Relaxed structures from a DFT study of Sn on Sb's site at the intrinsic stacking fault on (111) in GaSb (F-43m)

They can include metastable forms and reference structures, such as a clean host or a free molecule. Learned potentials proposed many of the starting structures, and made any amorphous part.

A guest at one site (Ga96Sb95Sn, charge -1), relaxed in r2SCAN:
192
Lattice="13.009 -7.5107 0 0 15.0215 0 0 0 28.3559" pbc="T T T"
Sb 6.501 -3.754 2.637
Sb 10.841 -3.756 2.639
Sb 0 0 2.641
Sb 4.336 0 2.639
Sb 8.673 0 2.642
Sb 2.169 3.754 2.639
Sb 6.508 3.757 2.637
Sb 10.842 3.755 2.639
Sb 0 7.506 2.637
Sb 4.337 7.51 2.642
Sb 8.673 7.511 2.639
Sb 2.168 11.266 2.639
Ga 8.669 -5.005 3.522
Ga 2.169 -1.252 3.53
Ga 6.504 -1.251 3.53
Ga 10.841 -1.253 3.53
Ga 0.001 2.504 3.53
Ga 4.341 2.506 3.522
Ga 8.675 2.504 3.53
Ga 2.169 6.257 3.53
Ga 6.506 6.26 3.53
Ga 10.841 6.259 3.53
Ga 0.001 10.009 3.522
Ga 4.336 10.015 3.53
Sb 8.668 -5.005 6.172
Sb 2.166 -1.251 6.181
Sb 6.502 -1.251 6.183
Sb 10.841 -1.255 6.184
Sb 0 2.5 6.181
Sb 4.341 2.506 6.172
Sb 8.675 2.505 6.184
Sb 2.168 6.256 6.184
Sb 6.507 6.26 6.183
Sb 10.843 6.26 6.181
Sb 0 10.008 6.172
Sb 4.334 10.016 6.184
Ga 10.833 -6.254 7.065
Ga 4.332 -2.501 7.074
Ga 8.67 -2.504 7.068
Ga 10.843 1.25 7.068
Ga 2.178 1.257 7.066
Ga 6.506 1.254 7.068
Ga 0 5.002 7.074
Ga 4.339 5.006 7.068
Ga 8.677 5.009 7.074
Ga 2.167 8.76 7.069
Ga 6.504 8.765 7.068
Ga 0 12.507 7.066
Sb 10.853 -6.266 9.706
Sb 4.33 -2.501 9.726
Sb 8.674 -2.507 9.72
Sb 2.155 1.244 9.706
Sb 6.501 1.252 9.72
Sb 10.842 1.254 9.72
Sb 0 5 9.726
Sb 4.335 5.004 9.72
Sb 8.679 5.01 9.726
Sb 2.166 8.765 9.72
Sb 6.508 8.762 9.72
Sb 0 12.532 9.706
Ga 6.501 -3.753 10.608
Ga 10.839 -3.769 10.614
Ga 4.327 0.009 10.614
Ga 8.673 0 10.602
Ga 2.171 3.742 10.614
Ga 6.509 3.758 10.608
Ga 10.854 3.759 10.614
Ga 0 7.506 10.608
Ga 4.337 7.511 10.602
Ga 8.683 7.519 10.614
Ga 2.156 11.27 10.614
Ga 0 0 10.655
Sb 6.5 -3.754 13.278
Sb 10.825 -3.765 13.284
Sn -0.001 -0.001 13.271
Sb 4.336 0.017 13.284
Sb 8.673 -0.001 13.271
Sb 2.183 3.746 13.284
Sb 10.855 3.746 13.284
Sb 6.508 3.756 13.279
Sb 0 7.505 13.279
Sb 4.336 7.51 13.271
Sb 8.672 7.527 13.284
Sb 2.152 11.257 13.284
Ga 13.008 -2.518 14.148
Ga 2.124 1.226 14.146
Ga 8.682 5.012 14.148
Ga 13.007 5.055 14.146
Ga 10.882 8.736 14.146
Ga 4.324 12.523 14.148
Ga 8.671 -2.499 14.156
Ga 6.508 1.248 14.156
Ga 10.835 1.247 14.156
Ga 4.336 5.012 14.156
Ga 2.171 8.758 14.156
Ga 6.498 8.759 14.156
Sb 10.834 -6.254 16.825
Sb 4.332 -2.501 16.826
Sb 8.674 -2.504 16.83
Sb 2.178 1.257 16.825
Sb 6.506 1.252 16.83
Sb 10.842 1.252 16.83
Sb 0.001 5.001 16.826
Sb 4.337 5.007 16.83
Sb 8.679 5.01 16.826
Sb 2.169 8.763 16.83
Sb 6.506 8.763 16.83
Sb 0.001 12.509 16.824
Ga 6.501 -3.752 17.712
Ga 10.842 -3.761 17.72
Ga 0.002 0.001 17.7
Ga 4.333 0.004 17.72
Ga 8.674 0 17.716
Ga 2.171 3.75 17.72
Ga 6.511 3.759 17.712
Ga 10.848 3.758 17.72
Ga 0.002 7.506 17.712
Ga 4.338 7.511 17.716
Ga 8.679 7.515 17.72
Ga 2.164 11.269 17.72
Sb 6.505 -3.756 20.37
Sb 10.842 -3.753 20.375
Sb 0.001 0 20.361
Sb 4.339 -0.002 20.375
Sb 8.673 0 20.373
Sb 2.168 3.758 20.375
Sb 6.505 3.755 20.37
Sb 10.839 3.754 20.375
Sb 0.001 7.51 20.37
Sb 4.337 7.51 20.373
Sb 8.671 7.508 20.375
Sb 2.171 11.265 20.375
Ga 8.674 -5.008 21.254
Ga 6.506 -1.253 21.258
Ga 10.842 -1.251 21.258
Ga 2.166 -1.25 21.254
Ga 0.001 2.499 21.254
Ga 4.337 2.503 21.254
Ga 8.673 2.503 21.258
Ga 2.169 6.26 21.258
Ga 6.505 6.258 21.258
Ga 10.845 6.261 21.254
Ga 0.001 10.015 21.254
Ga 4.338 10.014 21.258
Sb 8.673 -5.007 23.913
Sb 2.168 -1.252 23.912
Sb 6.506 -1.253 23.915
Sb 10.841 -1.251 23.915
Sb 0.001 2.502 23.912
Sb 4.337 2.503 23.913
Sb 8.672 2.503 23.915
Sb 2.169 6.26 23.915
Sb 6.504 6.258 23.915
Sb 10.842 6.259 23.911
Sb 0.001 10.014 23.913
Sb 4.338 10.013 23.915
Ga 10.842 -6.259 24.799
Ga 4.337 -2.503 24.797
Ga 8.674 -2.504 24.801
Ga 2.169 1.252 24.799
Ga 6.505 1.251 24.8
Ga 10.842 1.252 24.8
Ga 0.001 5.006 24.797
Ga 4.337 5.007 24.801
Ga 8.675 5.008 24.797
Ga 2.169 8.763 24.801
Ga 6.506 8.762 24.8
Ga 0.001 12.518 24.799
Sb 10.841 -6.259 27.455
Sb 4.335 -2.503 27.452
Sb 8.673 -2.504 27.456
Sb 2.169 1.251 27.455
Sb 6.505 1.252 27.456
Sb 10.841 1.251 27.456
Sb 0 5.005 27.452
Sb 4.337 5.007 27.456
Sb 8.675 5.008 27.452
Sb 2.169 8.762 27.456
Sb 6.505 8.762 27.456
Sb 0 12.518 27.455
Ga 6.503 -3.754 28.34
Ga 10.842 -3.756 28.342
Ga 0.001 0 28.343
Ga 4.337 0 28.342
Ga 8.674 0 28.344
Ga 2.169 3.755 28.342
Ga 6.508 3.757 28.34
Ga 10.842 3.755 28.342
Ga 0.001 7.508 28.34
Ga 4.337 7.511 28.344
Ga 8.674 7.51 28.342
Ga 2.169 11.266 28.342

A guest at one site (Ga96Sb95Sn, charge -1), relaxed in r2SCAN:
192
Lattice="13.009 -7.5107 0 0 15.0215 0 0 0 28.3559" pbc="T T T"
Sb 6.504 -3.755 2.637
Sb 10.842 -3.756 2.641
Sb 0 0 2.638
Sb 4.336 0 2.638
Sb 8.672 0 2.637
Sb 2.168 3.755 2.638
Sb 6.504 3.755 2.641
Sb 10.842 3.755 2.637
Sb 0 7.51 2.637
Sb 4.337 7.51 2.637
Sb 8.673 7.511 2.637
Sb 2.168 11.267 2.641
Ga 8.672 -5.006 3.524
Ga 2.169 -1.251 3.527
Ga 6.505 -1.252 3.526
Ga 10.84 -1.251 3.524
Ga 0.001 2.503 3.527
Ga 4.336 2.503 3.527
Ga 8.674 2.504 3.524
Ga 2.169 6.259 3.526
Ga 6.506 6.26 3.524
Ga 10.841 6.259 3.526
Ga 0 10.013 3.524
Ga 4.337 10.013 3.524
Sb 8.671 -5.006 6.178
Sb 2.168 -1.25 6.181
Sb 6.504 -1.252 6.18
Sb 10.839 -1.251 6.178
Sb 0.001 2.503 6.181
Sb 4.335 2.502 6.181
Sb 8.674 2.504 6.178
Sb 2.168 6.258 6.18
Sb 6.506 6.26 6.178
Sb 10.841 6.259 6.181
Sb 0 10.012 6.178
Sb 4.336 10.012 6.178
Ga 10.839 -6.257 7.065
Ga 8.673 -2.503 7.068
Ga 13.007 -2.503 7.065
Ga 2.168 1.252 7.076
Ga 6.507 1.254 7.065
Ga 10.841 1.252 7.068
Ga 4.339 5.008 7.065
Ga 8.673 5.007 7.069
Ga 2.168 8.762 7.069
Ga 6.505 8.763 7.068
Ga 0.001 12.515 7.065
Ga 4.336 12.515 7.065
Sb 10.839 -6.258 9.715
Sb 8.674 -2.504 9.721
Sb 13.007 -2.503 9.714
Sb 2.168 1.252 9.724
Sb 6.506 1.253 9.714
Sb 10.841 1.251 9.72
Sb 4.338 5.008 9.715
Sb 8.671 5.006 9.721
Sb 2.168 8.763 9.721
Sb 6.504 8.762 9.72
Sb 0 12.515 9.715
Sb 4.336 12.515 9.714
Ga 6.504 -3.755 10.611
Ga 10.843 -3.756 10.616
Ga 4.344 -0.004 10.607
Ga 8.672 0 10.611
Ga 2.168 3.764 10.607
Ga 6.503 3.755 10.616
Ga 10.842 3.756 10.611
Ga 0.001 7.51 10.611
Ga 4.337 7.51 10.611
Ga 8.673 7.511 10.611
Ga 13.003 7.507 10.606
Ga 2.168 11.268 10.616
Sb 6.501 -3.754 13.278
Sb 10.846 -3.76 13.284
Sb 0.011 0.006 13.263
Sb 4.323 0.007 13.263
Sb 8.669 0 13.278
Sb 2.168 3.74 13.264
Sb 6.497 3.751 13.284
Sb 10.842 3.757 13.279
Sb 0 7.507 13.279
Sb 4.335 7.507 13.278
Sb 8.675 7.511 13.279
Sb 2.168 11.273 13.284
Ga 4.338 -2.491 14.176
Ga 8.675 -2.507 14.168
Ga 6.493 1.242 14.176
Ga 2.166 1.25 14.217
Ga 10.839 1.251 14.167
Ga 0.012 5.001 14.176
Ga 4.322 5.002 14.176
Ga 8.668 5.004 14.169
Ga 13.005 5.02 14.176
Ga 2.166 8.766 14.168
Ga 6.503 8.761 14.167
Ga 10.85 8.753 14.176
Sb 4.351 -2.494 16.845
Sb 8.677 -2.505 16.837
Sb 6.505 1.236 16.845
Sn 2.169 1.252 16.834
Sb 10.842 1.252 16.836
Sb 0.016 5.015 16.845
Sb 4.323 5.015 16.845
Sb 8.67 5.006 16.838
Sb 12.996 5.017 16.845
Sb 10.843 8.747 16.845
Sb 2.169 8.767 16.837
Sb 6.505 8.763 16.836
Ga 10.853 -3.76 17.705
Ga 0.045 0.026 17.703
Ga 4.295 0.026 17.703
Ga 8.678 0.002 17.713
Ga 13.008 0.003 17.713
Ga 2.17 3.706 17.703
Ga 6.496 3.751 17.705
Ga 10.842 3.752 17.713
Ga 4.341 7.514 17.714
Ga 8.67 7.513 17.713
Ga 2.17 11.278 17.705
Ga 6.506 11.263 17.713
Sb 6.507 -3.753 20.371
Sb 10.847 -3.759 20.365
Sb 4.349 -0.007 20.364
Sb 8.672 -0.003 20.371
Sb 2.168 3.769 20.364
Sb 6.498 3.752 20.366
Sb 10.838 3.757 20.371
Sb 0.003 7.512 20.371
Sb 4.334 7.512 20.372
Sb 8.673 7.508 20.371
Sb 12.997 7.504 20.364
Sb 2.168 11.273 20.366
Ga 8.676 -5.007 21.248
Ga 10.843 -1.254 21.248
Ga 2.169 -1.239 21.245
Ga 0.011 2.498 21.245
Ga 4.326 2.497 21.246
Ga 8.67 2.504 21.248
Ga 6.504 6.257 21.248
Ga 0.002 10.017 21.248
Ga 4.335 10.018 21.248
Ga 6.503 -1.25 21.263
Ga 2.169 6.257 21.263
Ga 10.844 6.26 21.263
Sb 8.675 -5.008 23.909
Sb 2.168 -1.251 23.906
Sb 6.51 -1.255 23.92
Sb 10.843 -1.253 23.908
Sb 0.001 2.503 23.906
Sb 4.336 2.503 23.907
Sb 8.671 2.503 23.909
Sb 2.168 6.265 23.92
Sb 6.503 6.258 23.908
Sb 10.836 6.256 23.92
Sb 0 10.016 23.909
Sb 4.336 10.016 23.909
Ga 10.843 -6.259 24.795
Ga 4.336 -2.502 24.795
Ga 8.678 -2.506 24.799
Ga 2.169 1.252 24.793
Ga 6.503 1.252 24.795
Ga 10.841 1.252 24.792
Ga 0.001 5.006 24.795
Ga 4.336 5.006 24.795
Ga 8.669 5.005 24.799
Ga 2.169 8.768 24.799
Ga 6.505 8.763 24.792
Ga 0.002 12.52 24.795
Sb 10.841 -6.258 27.452
Sb 4.336 -2.504 27.453
Sb 8.675 -2.505 27.456
Sb 2.168 1.252 27.452
Sb 6.504 1.252 27.453
Sb 10.841 1.252 27.45
Sb 0 5.007 27.452
Sb 4.337 5.007 27.453
Sb 8.67 5.006 27.456
Sb 2.168 8.766 27.456
Sb 6.505 8.763 27.45
Sb 0.001 12.518 27.453
Ga 6.505 -3.755 28.337
Ga 10.843 -3.756 28.342
Ga 0.001 0 28.338
Ga 4.337 0 28.338
Ga 8.673 0 28.337
Ga 2.169 3.755 28.338
Ga 6.503 3.755 28.342
Ga 10.841 3.756 28.337
Ga 0 7.511 28.337
Ga 4.337 7.511 28.337
Ga 8.673 7.511 28.337
Ga 2.169 11.268 28.342

A guest at one site (Ga96Sb95Sn, charge -1), relaxed in r2SCAN:
192
Lattice="13.009 -7.5107 0 0 15.0215 0 0 0 28.3559" pbc="T T T"
Sb 6.503 -3.754 2.643
Sb 10.836 -3.753 2.632
Sb 0.002 0.001 2.643
Sb 4.334 0.001 2.643
Sb 8.671 0.001 2.643
Sb 2.168 3.753 2.643
Sb 6.509 3.758 2.632
Sb 10.843 3.757 2.643
Sb 0 7.508 2.643
Sb 4.336 7.508 2.643
Sb 8.675 7.512 2.643
Sb 2.168 11.26 2.632
Ga 8.672 -5.005 3.529
Ga 13 -5.002 3.527
Ga 10.839 -1.252 3.529
Ga 6.502 -1.25 3.533
Ga 4.346 2.509 3.528
Ga 8.674 2.506 3.529
Ga 2.168 6.255 3.533
Ga 6.507 6.259 3.529
Ga 10.844 6.261 3.533
Ga 0.002 10.013 3.529
Ga 4.335 10.013 3.529
Ga 2.168 13.759 3.527
Sb 8.676 -5.007 6.182
Sb 10.843 -1.255 6.182
Sb 2.168 -1.238 6.171
Sb 6.499 -1.249 6.186
Sb 0.012 2.497 6.171
Sb 4.324 2.496 6.171
Sb 8.669 2.504 6.182
Sb 2.168 6.253 6.186
Sb 6.503 6.256 6.182
Sb 10.847 6.262 6.186
Sb 0.001 10.017 6.182
Sb 4.334 10.017 6.182
Ga 10.85 -6.251 7.072
Ga 8.669 -2.501 7.065
Ga 2.168 1.252 7.114
Ga 6.495 1.26 7.072
Ga 10.841 1.252 7.06
Ga -0.001 4.995 7.072
Ga 4.339 4.995 7.072
Ga 8.677 5.01 7.065
Ga 2.168 8.758 7.065
Ga 6.505 8.763 7.06
Ga 0.012 12.522 7.072
Ga 4.325 12.523 7.072
Sb 4.348 -2.495 9.725
Sb 8.676 -2.506 9.72
Sb 6.504 1.236 9.725
Sn 2.168 1.252 9.716
Sb 10.841 1.251 9.713
Sb 0.013 5.014 9.725
Sb 4.322 5.014 9.726
Sb 8.669 5.005 9.72
Sb 12.996 5.015 9.725
Sb 10.841 8.747 9.725
Sb 2.168 8.767 9.72
Sb 6.504 8.763 9.713
Ga 10.851 -3.762 10.588
Ga 0.042 0.024 10.582
Ga 4.295 0.025 10.583
Ga 8.677 0.003 10.592
Ga 13.005 0.002 10.592
Ga 2.168 3.707 10.582
Ga 6.494 3.75 10.588
Ga 10.841 3.75 10.592
Ga 4.341 7.513 10.592
Ga 8.668 7.514 10.592
Ga 2.168 11.279 10.588
Ga 6.504 11.262 10.592
Sb 6.503 -3.755 13.268
Sb 10.845 -3.758 13.267
Sb 4.344 -0.005 13.263
Sb 8.672 0 13.269
Sb 2.168 3.765 13.263
Sb 6.499 3.752 13.267
Sb 10.841 3.755 13.268
Sb -0.001 7.51 13.269
Sb 4.336 7.51 13.269
Sb 8.673 7.511 13.269
Sb 13 7.506 13.263
Sb 2.168 11.271 13.267
Ga 2.167 1.251 14.142
Ga 4.336 -2.498 14.163
Ga 8.675 -2.507 14.155
Ga 6.498 1.247 14.163
Ga 10.84 1.251 14.158
Ga 0.005 5.004 14.163
Ga 4.33 5.004 14.164
Ga 8.667 5.004 14.155
Ga 13.007 5.013 14.164
Ga 2.167 8.766 14.155
Ga 6.503 8.762 14.158
Ga 10.845 8.758 14.163
Sb 10.84 -6.257 16.835
Sb 4.337 -2.505 16.835
Sb 8.673 -2.503 16.83
Sb 2.169 1.252 16.82
Sb 6.507 1.254 16.835
Sb 10.842 1.252 16.831
Sb -0.001 5.008 16.835
Sb 4.339 5.008 16.835
Sb 8.674 5.008 16.829
Sb 2.169 8.763 16.83
Sb 6.505 8.763 16.831
Sb 0.001 12.517 16.835
Ga 6.506 -3.755 17.72
Ga 10.841 -3.754 17.723
Ga 0.004 0.003 17.717
Ga 4.335 0.003 17.717
Ga 8.674 0.001 17.72
Ga 2.169 3.753 17.717
Ga 6.507 3.757 17.723
Ga 10.842 3.756 17.72
Ga 0.001 7.512 17.72
Ga 4.338 7.512 17.72
Ga 8.674 7.511 17.72
Ga 2.17 11.265 17.723
Sb 6.505 -3.756 20.375
Sb 10.841 -3.755 20.377
Sb 0.001 0.001 20.372
Sb 4.336 0.001 20.372
Sb 8.674 0 20.375
Sb 2.168 3.755 20.372
Sb 6.505 3.756 20.377
Sb 10.84 3.755 20.375
Sb 0 7.512 20.375
Sb 4.336 7.512 20.375
Sb 8.672 7.51 20.375
Sb 2.168 11.266 20.377
Ga 8.673 -5.007 21.261
Ga 2.169 -1.251 21.26
Ga 6.504 -1.251 21.258
Ga 10.842 -1.251 21.261
Ga 0.001 2.504 21.26
Ga 4.336 2.504 21.26
Ga 8.673 2.503 21.261
Ga 2.169 6.258 21.258
Ga 6.505 6.26 21.261
Ga 10.843 6.26 21.258
Ga 0 10.015 21.261
Ga 4.337 10.015 21.261
Sb 8.673 -5.007 23.917
Sb 2.168 -1.251 23.916
Sb 6.503 -1.251 23.913
Sb 10.841 -1.251 23.917
Sb 0 2.504 23.916
Sb 4.336 2.504 23.916
Sb 8.673 2.504 23.917
Sb 2.168 6.257 23.913
Sb 6.505 6.259 23.917
Sb 10.842 6.26 23.913
Sb 0 10.014 23.917
Sb 4.337 10.014 23.917
Ga 10.842 -6.259 24.803
Ga 4.337 -2.503 24.803
Ga 8.671 -2.502 24.8
Ga 2.169 1.252 24.805
Ga 6.505 1.252 24.803
Ga 10.841 1.252 24.805
Ga 0.001 5.007 24.803
Ga 4.337 5.008 24.803
Ga 8.675 5.009 24.8
Ga 2.169 8.76 24.8
Ga 6.505 8.763 24.805
Ga 0.001 12.519 24.803
Sb 10.841 -6.259 27.456
Sb 4.336 -2.503 27.456
Sb 8.669 -2.502 27.453
Sb 2.168 1.252 27.459
Sb 6.504 1.252 27.456
Sb 10.841 1.252 27.459
Sb 0 5.007 27.456
Sb 4.336 5.007 27.456
Sb 8.676 5.009 27.453
Sb 2.168 8.758 27.453
Sb 6.505 8.763 27.459
Sb 0.001 12.518 27.456
Ga 6.504 -3.754 28.346
Ga 10.837 -3.753 28.338
Ga 0 0 28.347
Ga 4.337 0 28.347
Ga 8.672 0.001 28.346
Ga 2.169 3.756 28.347
Ga 6.509 3.758 28.338
Ga 10.842 3.756 28.346
Ga 0 7.51 28.346
Ga 4.337 7.51 28.346
Ga 8.674 7.512 28.346
Ga 2.169 11.262 28.338

A guest at one site (Ga96Sb95Sn, charge -1), relaxed in r2SCAN:
192
Lattice="13.009 -7.5107 0 0 15.0215 0 0 0 28.3559" pbc="T T T"
Ga 0 0.001 0.035
Sb 6.508 -3.757 2.641
Sb 10.854 -3.749 2.648
Sn 0 0.001 2.639
Sb 4.335 -0.014 2.648
Sb 8.672 0 2.637
Sb 2.155 3.762 2.648
Sb 6.501 3.754 2.641
Sb 10.829 3.764 2.648
Sb 0 7.515 2.641
Sb 4.336 7.512 2.637
Sb 8.674 7.497 2.648
Sb 2.18 11.276 2.648
Ga 8.682 -5.012 3.507
Ga 2.126 -1.226 3.501
Ga 6.508 -1.249 3.512
Ga 10.838 -1.249 3.511
Ga 0.001 2.456 3.501
Ga 4.328 2.499 3.507
Ga 8.673 2.501 3.511
Ga 2.172 6.262 3.512
Ga 6.501 6.262 3.511
Ga 10.884 6.284 3.5
Ga 0 10.026 3.507
Ga 4.336 10.012 3.511
Sb 8.678 -5.009 6.169
Sb 2.181 -1.258 6.165
Sb 6.504 -1.254 6.173
Sb 10.844 -1.25 6.172
Sb 0 2.518 6.165
Sb 4.331 2.501 6.169
Sb 8.67 2.506 6.172
Sb 2.165 6.261 6.173
Sb 6.505 6.257 6.172
Sb 10.829 6.253 6.164
Sb 0 10.021 6.169
Sb 4.338 10.017 6.172
Ga 10.852 -6.264 7.047
Ga 2.157 1.246 7.047
Ga 0 12.532 7.047
Ga 4.335 -2.502 7.065
Ga 8.675 -2.504 7.051
Ga 6.502 1.253 7.051
Ga 10.842 1.255 7.051
Ga 0.001 5.006 7.065
Ga 4.335 5.006 7.051
Ga 8.675 5.009 7.064
Ga 2.167 8.766 7.051
Ga 6.507 8.763 7.051
Sb 10.841 -6.259 9.707
Sb 4.341 -2.506 9.719
Sb 8.674 -2.504 9.71
Sb 2.167 1.252 9.707
Sb 6.503 1.252 9.71
Sb 10.84 1.254 9.71
Sb 0 5.014 9.719
Sb 4.334 5.007 9.71
Sb 8.667 5.005 9.719
Sb 2.168 8.765 9.71
Sb 6.506 8.762 9.71
Sb 0 12.519 9.707
Ga 6.509 -3.757 10.604
Ga 10.842 -3.756 10.599
Ga 0 0.001 10.598
Ga 4.335 0.001 10.599
Ga 8.673 0.001 10.597
Ga 2.167 3.755 10.599
Ga 6.501 3.754 10.604
Ga 10.842 3.758 10.599
Ga 0 7.517 10.604
Ga 4.337 7.512 10.597
Ga 8.675 7.512 10.599
Ga 2.167 11.269 10.599
Sb 6.506 -3.756 13.275
Sb 10.84 -3.755 13.272
Sb -0.001 0 13.271
Sb 4.336 0.001 13.272
Sb 8.672 0 13.271
Sb 2.168 3.755 13.272
Sb 6.502 3.755 13.275
Sb 10.841 3.756 13.272
Sb -0.001 7.514 13.275
Sb 4.336 7.511 13.271
Sb 8.672 7.512 13.272
Sb 2.167 11.266 13.272
Ga 10.84 -6.259 14.167
Ga 4.335 -2.504 14.164
Ga 8.672 -2.503 14.168
Ga 2.166 1.252 14.167
Ga 6.503 1.251 14.168
Ga 10.838 1.252 14.168
Ga -0.001 5.007 14.164
Ga 4.334 5.008 14.168
Ga 8.671 5.007 14.164
Ga 2.168 8.763 14.168
Ga 6.503 8.761 14.168
Ga -0.001 12.518 14.167
Sb 10.842 -6.258 16.836
Sb 4.336 -2.502 16.833
Sb 8.674 -2.502 16.837
Sb 2.169 1.253 16.836
Sb 6.506 1.253 16.837
Sb 10.841 1.253 16.837
Sb 0.001 5.007 16.833
Sb 4.337 5.009 16.837
Sb 8.675 5.009 16.833
Sb 2.169 8.764 16.837
Sb 6.505 8.763 16.837
Sb 0.001 12.519 16.836
Ga 6.504 -3.753 17.724
Ga 10.843 -3.754 17.726
Ga 0.001 0.001 17.728
Ga 4.338 0.001 17.726
Ga 8.674 0.001 17.729
Ga 2.169 3.757 17.726
Ga 6.508 3.758 17.724
Ga 10.842 3.757 17.726
Ga 0.001 7.51 17.724
Ga 4.338 7.512 17.729
Ga 8.674 7.512 17.726
Ga 2.17 11.268 17.726
Sb 6.501 -3.753 20.375
Sb 10.841 -3.755 20.378
Sb 0 0.001 20.38
Sb 4.336 0.001 20.378
Sb 8.673 0.001 20.381
Sb 2.168 3.755 20.378
Sb 6.508 3.758 20.375
Sb 10.841 3.756 20.378
Sb 0 7.507 20.375
Sb 4.336 7.511 20.381
Sb 8.673 7.512 20.378
Sb 2.168 11.267 20.378
Ga 8.669 -5.004 21.259
Ga 2.169 -1.251 21.268
Ga 6.504 -1.25 21.267
Ga 10.841 -1.252 21.267
Ga 0 2.505 21.268
Ga 4.341 2.507 21.26
Ga 8.674 2.505 21.267
Ga 2.169 6.259 21.267
Ga 6.506 6.26 21.267
Ga 10.841 6.26 21.268
Ga 0 10.011 21.259
Ga 4.336 10.016 21.267
Sb 8.667 -5.004 23.91
Sb 6.502 -1.25 23.92
Sb 10.841 -1.253 23.92
Sb 2.165 -1.25 23.92
Sb 0 2.501 23.92
Sb 4.341 2.507 23.91
Sb 8.674 2.506 23.92
Sb 2.168 6.257 23.92
Sb 6.506 6.26 23.92
Sb 10.843 6.261 23.92
Sb 0 10.009 23.91
Sb 4.334 10.016 23.92
Ga 10.832 -6.253 24.805
Ga 4.333 -2.501 24.81
Ga 8.671 -2.503 24.806
Ga 2.178 1.258 24.805
Ga 6.506 1.255 24.806
Ga 10.843 1.251 24.806
Ga 0 5.004 24.81
Ga 4.339 5.008 24.806
Ga 8.676 5.01 24.81
Ga 2.167 8.762 24.806
Ga 6.504 8.765 24.806
Ga 0 12.508 24.805
Sb 10.853 -6.265 27.447
Sb 2.156 1.246 27.448
Sb 0 12.533 27.448
Sb 4.33 -2.5 27.463
Sb 8.675 -2.506 27.459
Sb 6.501 1.252 27.459
Sb 10.842 1.256 27.459
Sb 0 5.001 27.463
Sb 4.334 5.005 27.459
Sb 8.678 5.011 27.463
Sb 2.167 8.766 27.459
Sb 6.508 8.763 27.459
Ga 6.501 -3.752 28.341
Ga 10.839 -3.767 28.349
Ga 4.327 0.009 28.349
Ga 8.673 0.001 28.338
Ga 2.17 3.744 28.349
Ga 6.509 3.758 28.341
Ga 10.853 3.761 28.349
Ga 0 7.507 28.341
Ga 4.337 7.512 28.338
Ga 8.683 7.52 28.349
Ga 2.156 11.272 28.349
